Relaxed structures from a DFT study of S at the Σ17 (410)[001] symmetric tilt grain boundary in fcc Cu

They can include metastable forms and reference structures, such as a clean host or a free molecule. Learned potentials proposed many of the starting structures, and made any amorphous part.

A slab (Cu161S), relaxed in r2SCAN with the first 27 atoms held:
162
Lattice="5.3635 -7.3714 0 5.3635 7.3714 0 0 0 35.94" pbc="T T F"
Cu 3.577 -2.036 16.774
Cu 7.152 -2.036 16.774
Cu 5.364 5.335 16.774
Cu 1.789 -0.191 17.088
Cu 5.364 -0.191 17.088
Cu 8.94 -0.191 17.088
Cu 5.364 -5.777 17.466
Cu 3.577 1.594 17.466
Cu 7.152 1.594 17.466
Cu 3.577 -4.198 18.611
Cu 7.152 -4.198 18.611
Cu 1.789 -2.352 18.621
Cu 5.364 -2.352 18.621
Cu 8.94 -2.352 18.621
Cu 3.577 -0.542 18.62
Cu 7.152 -0.542 18.62
Cu 5.364 3.173 18.611
Cu 5.364 6.829 18.62
Cu 5.364 -5.769 19.77
Cu 3.577 1.602 19.77
Cu 7.152 1.602 19.77
Cu 1.789 -0.186 20.148
Cu 5.364 -0.186 20.148
Cu 8.94 -0.186 20.148
Cu 3.577 -2.028 20.471
Cu 7.152 -2.028 20.471
Cu 5.364 5.343 20.471
S 7.161 -2.95 5.852
Cu 5.342 -6.682 6.482
Cu 3.616 0.69 6.484
Cu 7.162 0.755 6.465
Cu 1.798 2.355 6.756
Cu 5.385 2.392 6.871
Cu 8.938 2.394 6.869
Cu 5.328 -3.23 7.169
Cu 3.631 4.14 7.168
Cu 7.16 4.126 7.263
Cu 3.564 -1.51 7.649
Cu 7.162 -1.475 7.581
Cu 5.394 5.861 7.649
Cu 1.796 0.216 8.031
Cu 5.376 0.198 8.062
Cu 8.947 0.199 8.062
Cu 5.382 -5.392 8.525
Cu 3.576 1.979 8.526
Cu 7.162 1.973 8.544
Cu 3.607 -3.642 8.93
Cu 5.351 3.731 8.93
Cu 7.161 -3.663 8.965
Cu 1.798 -1.916 9.381
Cu 5.377 -1.931 9.363
Cu 8.945 -1.93 9.363
Cu 3.588 -0.197 9.817
Cu 7.16 -0.216 9.789
Cu 5.37 7.175 9.817
Cu 1.797 1.531 10.245
Cu 5.371 1.536 10.256
Cu 8.948 1.535 10.256
Cu 5.369 -4.105 10.674
Cu 3.589 3.268 10.675
Cu 7.16 3.271 10.666
Cu 3.585 -2.373 11.116
Cu 7.159 -2.37 11.106
Cu 5.371 4.999 11.116
Cu 1.796 -0.634 11.546
Cu 5.37 -0.638 11.546
Cu 8.947 -0.638 11.546
Cu 5.37 -6.27 11.993
Cu 3.581 1.102 11.992
Cu 7.157 1.096 11.982
Cu 3.582 -4.538 12.421
Cu 7.158 -4.54 12.421
Cu 5.37 2.833 12.42
Cu 5.371 -2.815 12.841
Cu 3.579 4.557 12.841
Cu 7.156 4.558 12.84
Cu 3.58 -1.081 13.275
Cu 7.156 -1.082 13.271
Cu 5.368 6.291 13.275
Cu 1.791 0.662 13.719
Cu 5.367 0.662 13.717
Cu 8.942 0.663 13.718
Cu 5.367 -4.961 14.173
Cu 3.578 2.411 14.172
Cu 7.155 2.412 14.161
Cu 3.58 -3.24 14.591
Cu 7.153 -3.241 14.592
Cu 5.364 4.131 14.592
Cu 1.791 -1.54 15.007
Cu 5.367 -1.539 15.007
Cu 8.94 -1.54 15.006
Cu 5.364 -7.165 15.418
Cu 3.579 0.206 15.418
Cu 7.153 0.208 15.414
Cu 1.789 2.018 15.88
Cu 5.367 2.018 15.877
Cu 8.939 2.018 15.878
Cu 5.364 -3.649 16.421
Cu 3.578 3.722 16.421
Cu 7.153 3.722 16.416
Cu 5.364 -3.642 20.82
Cu 3.578 3.729 20.821
Cu 7.152 3.73 20.822
Cu 1.79 2.024 21.355
Cu 5.366 2.026 21.355
Cu 8.94 2.026 21.354
Cu 5.364 -7.158 21.821
Cu 3.578 0.213 21.82
Cu 7.153 0.214 21.821
Cu 1.789 -1.53 22.235
Cu 5.366 -1.532 22.235
Cu 8.94 -1.531 22.235
Cu 3.579 -3.233 22.649
Cu 7.153 -3.234 22.643
Cu 5.363 4.14 22.648
Cu 5.365 -4.95 23.063
Cu 3.579 2.421 23.063
Cu 7.154 2.424 23.064
Cu 1.791 0.674 23.517
Cu 5.371 0.675 23.514
Cu 8.94 0.676 23.514
Cu 3.584 -1.07 23.968
Cu 7.156 -1.074 23.97
Cu 5.364 6.302 23.968
Cu 5.375 -2.802 24.402
Cu 3.577 4.569 24.403
Cu 7.157 4.572 24.397
Cu 3.583 -4.522 24.818
Cu 7.159 -4.522 24.812
Cu 5.37 2.848 24.817
Cu 5.365 -6.252 25.243
Cu 3.588 1.119 25.243
Cu 7.158 1.117 25.246
Cu 1.795 -0.624 25.691
Cu 5.381 -0.621 25.694
Cu 8.935 -0.621 25.695
Cu 3.589 -2.355 26.134
Cu 5.365 5.016 26.134
Cu 7.159 -2.351 26.156
Cu 5.368 -4.074 26.57
Cu 3.587 3.297 26.569
Cu 7.159 3.302 26.562
Cu 1.795 1.561 26.965
Cu 5.381 1.575 26.98
Cu 8.936 1.575 26.979
Cu 3.591 -0.179 27.393
Cu 5.362 7.192 27.393
Cu 7.158 -0.212 27.457
Cu 1.794 -1.971 27.886
Cu 5.407 -1.953 27.912
Cu 8.909 -1.953 27.913
Cu 3.596 -3.665 28.312
Cu 7.158 -3.697 28.269
Cu 5.357 3.707 28.313
Cu 5.376 -5.397 28.668
Cu 3.577 1.975 28.67
Cu 7.159 1.978 28.66
Cu 5.36 0.272 29.046
Cu 8.957 0.273 29.047
Cu 1.794 0.26 29.058
Cu 3.57 -1.429 29.435
Cu 5.381 5.942 29.435
